Relaxed point defects in Cu2HgSiTeS3 (Cm)

Each is one defect in a periodic cell, named by the atoms that it adds and removes. Nearby atoms may have rearranged, and its site needn't be the most stable one. Unless it was free, the lattice is the bulk crystal's, which may come from another functional.

One interstitial O atom (Cu12Hg6OS18Si6Te6, charge +1, atomic moments summing to 0.8 μB), loosely relaxed in r2SCAN:
49
Lattice="3.8385 7.9746 -5.3198 -3.8385 7.9746 5.3198 8.2034 -3.9873 5.3064" pbc="T T T"
S 4.101 3.896 -1.416
Te 3.69 7.959 -1.298
Cu 0.018 1.82 0.02
Cu 3.951 5.728 -0.017
Cu 8.022 6.303 0.025
Cu 3.924 10.175 -0.004
Cu 4.188 2.246 0.178
S 2.02 2.297 1.105
S 10.01 5.738 1.107
S 1.918 5.772 1.137
S 5.96 6.3 1.121
S 5.964 9.73 1.089
S 10.053 2.283 1.158
S 1.92 10.13 1.199
S 1.9 13.598 1.166
S 6.136 1.891 1.3
Si 1.908 4.012 2.389
Si 9.949 4.029 2.401
Si 5.944 8.024 2.403
Hg 2.136 -0.005 2.539
Si 5.951 0.099 2.48
Si 1.87 11.879 2.454
Hg 2.233 7.882 2.625
Hg 6.126 4.189 2.708
Hg 6.134 11.755 2.703
O -0.776 8.405 2.997
S 0.242 3.9 3.778
S 4.307 0.093 3.875
S 8.366 4.069 3.87
S 4.407 8.137 3.894
Te 3.767 4.1 4.046
Te 7.89 8.037 3.975
Te 3.81 12.074 4.043
Te 7.868 0.044 4.071
Te 0.273 7.81 4.578
Cu 4.15 1.876 5.293
Cu 8.179 2.28 5.271
Cu 8.163 5.864 5.305
Cu 4.04 6.354 5.267
Cu 8.184 10.243 5.252
Cu 0.071 5.415 5.402
Cu 4.24 9.914 5.364
S 6.011 5.834 6.263
S 6.12 2.367 6.378
S 2.092 6.387 6.478
Si 6.02 4.144 7.582
Hg 6.244 0.114 7.751
Hg 6.274 7.908 7.828
S 4.525 4.065 9.142

One interstitial Fe atom (Cu12FeHg6S18Si6Te6, charge +2, atomic moments summing to 3.8 μB), loosely relaxed in r2SCAN:
49
Lattice="3.8385 7.9746 -5.3198 -3.8385 7.9746 5.3198 8.2034 -3.9873 5.3064" pbc="T T T"
Hg 1.958 11.891 -2.696
S 4.231 4.06 -1.453
Te 3.654 7.982 -1.269
Cu 0.03 1.75 0.004
Cu 4.045 2.25 -0.014
Cu 8.043 6.219 -0.012
Cu 4.019 10.16 0.011
Cu 0.085 14.177 -0.035
Cu 3.984 5.823 0.067
S 10.045 2.43 0.989
S 6.007 1.738 1.109
S 2.007 2.222 1.118
S 1.934 5.616 1.096
S 10.033 5.768 1.108
S 6.014 6.231 1.128
S 5.996 9.677 1.138
S 2.026 13.762 1.115
S 1.919 10.234 1.248
Si 5.926 0.007 2.389
Hg 9.976 0.39 2.417
Si 1.928 3.919 2.437
Si 9.964 4.061 2.397
Si 5.971 7.955 2.413
Si 2.037 12.058 2.396
Fe -0.246 10.318 2.468
Hg 2.129 0.038 2.627
Hg 6.124 3.986 2.562
Hg 2.295 7.539 2.722
S 8.347 3.952 3.828
S 4.343 0.012 3.852
S 0.32 3.986 3.896
S 4.402 8 3.92
Te 7.861 -0.068 4
Te 3.855 3.975 4.041
Te -0.122 7.984 3.983
Te 3.916 12.008 4.008
Te 7.871 7.972 4.052
Cu 8.17 2.141 5.242
Cu 4.177 1.769 5.319
Cu 8.218 5.727 5.262
Cu 4.219 6.194 5.32
Cu 4.174 9.819 5.298
Cu 0.24 5.731 5.38
S 6.176 2.113 6.42
S 6.19 5.565 6.427
S 2.193 6.255 6.436
Si 6.106 3.813 7.688
Hg 2.35 3.965 7.852
S 4.543 3.968 9.144

One interstitial Fe atom (Cu12FeHg6S18Si6Te6, charge +4, atomic moments summing to 2.1 μB), loosely relaxed in r2SCAN:
49
Lattice="3.8385 7.9746 -5.3198 -3.8385 7.9746 5.3198 8.2034 -3.9873 5.3064" pbc="T T T"
S 4.217 4.072 -1.44
Te 3.64 7.988 -1.237
Cu 0.027 1.719 -0.021
Cu 4.056 2.254 -0.011
Cu 8.054 6.269 -0.023
Cu 4.045 10.172 0.007
Cu 0.098 14.202 -0.043
Cu 4.012 5.824 0.068
S 10.06 2.411 1.007
S 6.015 1.74 1.115
S 2.011 2.215 1.109
S 1.958 5.601 1.099
S 10.038 5.756 1.111
S 6.027 6.244 1.143
S 6.003 9.691 1.139
S 2.049 13.778 1.115
S 1.911 10.264 1.265
Si 5.933 0.001 2.38
Hg 9.996 0.375 2.446
Si 1.912 3.904 2.436
Si 9.973 4.048 2.414
Si 5.987 7.972 2.425
Si 2.021 12.086 2.406
Hg 6.104 3.997 2.537
Fe -0.211 10.303 2.492
Hg 2.047 0.044 2.58
Hg 2.25 7.522 2.72
S 4.3 0 3.805
S 8.324 3.943 3.817
S 0.304 3.974 3.889
S 4.375 8.008 3.896
Te 7.863 -0.062 4.021
Te -0.139 7.977 4.009
Te 3.918 12.02 4.045
Te 3.857 3.959 4.062
Te 7.892 7.974 4.078
Cu 8.215 5.699 5.25
Cu 4.179 1.713 5.293
Cu 8.186 2.17 5.262
Cu 4.234 6.217 5.305
Cu 4.191 9.793 5.301
Cu 0.258 5.704 5.366
S 6.175 2.118 6.415
S 6.206 5.582 6.441
S 2.208 6.247 6.431
Si 6.12 3.819 7.691
Hg 2.314 3.978 7.819
Hg 6.317 -0.072 7.915
S 4.516 3.965 9.12

One interstitial Fe atom (Cu12FeHg6S18Si6Te6, atomic moments summing to 2.1 μB), loosely relaxed in r2SCAN:
49
Lattice="3.8385 7.9746 -5.3198 -3.8385 7.9746 5.3198 8.2034 -3.9873 5.3064" pbc="T T T"
Hg 6.026 7.726 -2.773
Te 3.684 7.926 -1.401
S 4.255 4.07 -1.111
Cu 7.983 6.153 -0.065
Cu 4.164 10.096 -0.134
Cu 0.023 1.829 -0.004
Cu 3.96 2.157 0.057
Cu 0.124 9.734 0.099
Cu 3.922 5.948 0.23
S 9.937 2.53 0.883
S 2.16 10.044 1.029
S 1.939 13.556 1.042
S 5.975 1.704 1.129
S 9.991 5.83 1.065
S 6.045 9.645 1.134
S 1.956 2.184 1.214
S 1.883 5.668 1.161
S 5.997 6.217 1.155
Hg 10.161 0.516 2.342
Si 9.93 4.103 2.33
Si 1.743 11.783 2.326
Si 5.961 -0.023 2.411
Si 1.925 3.936 2.439
Si 5.988 7.941 2.43
Hg 6.14 3.915 2.582
Hg -1.868 3.971 2.602
Hg 2.292 7.862 2.552
Hg 6.129 11.894 2.642
Fe -0.22 10.59 2.684
S 4.342 -0.008 3.844
S 8.364 4.003 3.816
Te 7.923 -0.01 3.942
S 0.337 3.987 3.896
S 4.409 7.953 3.923
Te 3.759 11.963 3.89
Te -0.09 7.936 4.013
Te 3.856 4.003 4.059
Te 7.886 7.941 4.051
Cu 8.162 2.18 5.229
Cu 4.076 9.821 5.214
Cu 8.227 10.192 5.231
Cu 4.204 1.768 5.297
Cu 0.209 5.735 5.413
Cu 4.278 6.196 5.404
S 6.184 2.184 6.427
S 6.296 5.635 6.494
S 2.198 6.236 6.46
Si 6.149 3.886 7.72
S 4.549 4.008 9.155

One interstitial Fe atom (Cu12FeHg6S18Si6Te6, charge +1, atomic moments summing to 3 μB), loosely relaxed in r2SCAN:
49
Lattice="3.8385 7.9746 -5.3198 -3.8385 7.9746 5.3198 8.2034 -3.9873 5.3064" pbc="T T T"
S 4.262 4.058 -1.266
Te 3.662 7.953 -1.332
Cu 0.025 1.797 -0.003
Cu 3.998 2.182 -0.01
Cu 8.015 6.182 -0.044
Cu 0.076 9.718 0.006
Cu 4.064 10.112 -0.023
Cu 3.96 5.887 0.163
S 9.977 2.5 0.925
S 5.986 1.72 1.116
S 1.908 5.614 1.12
S 10.013 5.82 1.085
S 6.012 6.224 1.145
S 6.017 9.659 1.141
S 1.959 13.652 1.083
S 1.985 2.188 1.162
S 2.007 10.108 1.205
Si 5.947 -0.007 2.397
Hg 10.071 0.475 2.376
Si 1.921 3.905 2.448
Si 9.943 4.097 2.355
Si 5.987 7.948 2.427
Si 1.91 11.942 2.375
Fe -0.197 10.542 2.51
Hg 2.15 -0.09 2.612
Hg 6.124 3.946 2.572
Hg -1.864 3.963 2.61
Hg 2.294 7.626 2.673
S 4.346 0.004 3.849
S 8.351 3.981 3.813
Te 7.912 -0.035 3.948
S 0.327 3.966 3.911
S 4.413 7.972 3.927
Te 3.867 11.99 3.941
Te -0.11 7.941 3.998
Te 3.85 3.991 4.057
Te 7.887 7.956 4.057
Cu 8.166 2.159 5.222
Cu 8.238 10.2 5.246
Cu 4.188 1.773 5.308
Cu 4.116 9.82 5.251
Cu 0.203 5.738 5.39
Cu 4.244 6.194 5.38
S 6.184 2.153 6.414
S 6.241 5.594 6.445
S 2.179 6.248 6.444
Si 6.137 3.855 7.696
Hg 2.342 3.956 7.896
S 4.552 3.994 9.143

One interstitial Fe atom (Cu12FeHg6S18Si6Te6, charge +3, atomic moments summing to 4.6 μB), loosely relaxed in r2SCAN:
49
Lattice="3.8385 7.9746 -5.3198 -3.8385 7.9746 5.3198 8.2034 -3.9873 5.3064" pbc="T T T"
Hg 1.956 11.889 -2.691
S 4.226 4.065 -1.447
Te 3.644 7.981 -1.25
Cu 0.033 1.74 -0.003
Cu 4.051 2.253 -0.013
Cu 8.052 6.247 -0.023
Cu 4.016 10.165 0.008
Cu 0.094 14.193 -0.033
Cu 3.997 5.821 0.067
S 10.051 2.42 1
S 6.012 1.736 1.109
S 2.012 2.224 1.114
S 1.949 5.613 1.099
S 10.037 5.766 1.114
S 6.023 6.234 1.132
S 5.997 9.684 1.132
S 2.041 13.762 1.115
S 1.922 10.236 1.255
Si 5.946 0 2.382
Hg 9.98 0.385 2.44
Si 1.914 3.917 2.437
Si 9.967 4.055 2.407
Si 5.985 7.963 2.413
Si 2.026 12.061 2.399
Fe -0.24 10.313 2.482
Hg 2.078 0.043 2.597
Hg 6.125 3.987 2.554
Hg 2.255 7.55 2.707
S 4.325 0.002 3.817
S 8.338 3.953 3.828
S 0.314 3.982 3.894
S 4.385 7.999 3.895
Te 7.854 -0.058 4.025
Te -0.132 7.981 3.999
Te 3.929 12.013 4.024
Te 3.864 3.962 4.053
Te 7.87 7.979 4.066
Cu 4.178 1.727 5.301
Cu 8.179 2.164 5.258
Cu 8.22 5.723 5.261
Cu 4.222 6.209 5.307
Cu 4.184 9.798 5.292
Cu 0.25 5.718 5.373
S 6.176 2.113 6.424
S 6.195 5.573 6.431
S 2.199 6.247 6.431
Si 6.111 3.817 7.69
Hg 2.344 3.964 7.834
S 4.531 3.971 9.137
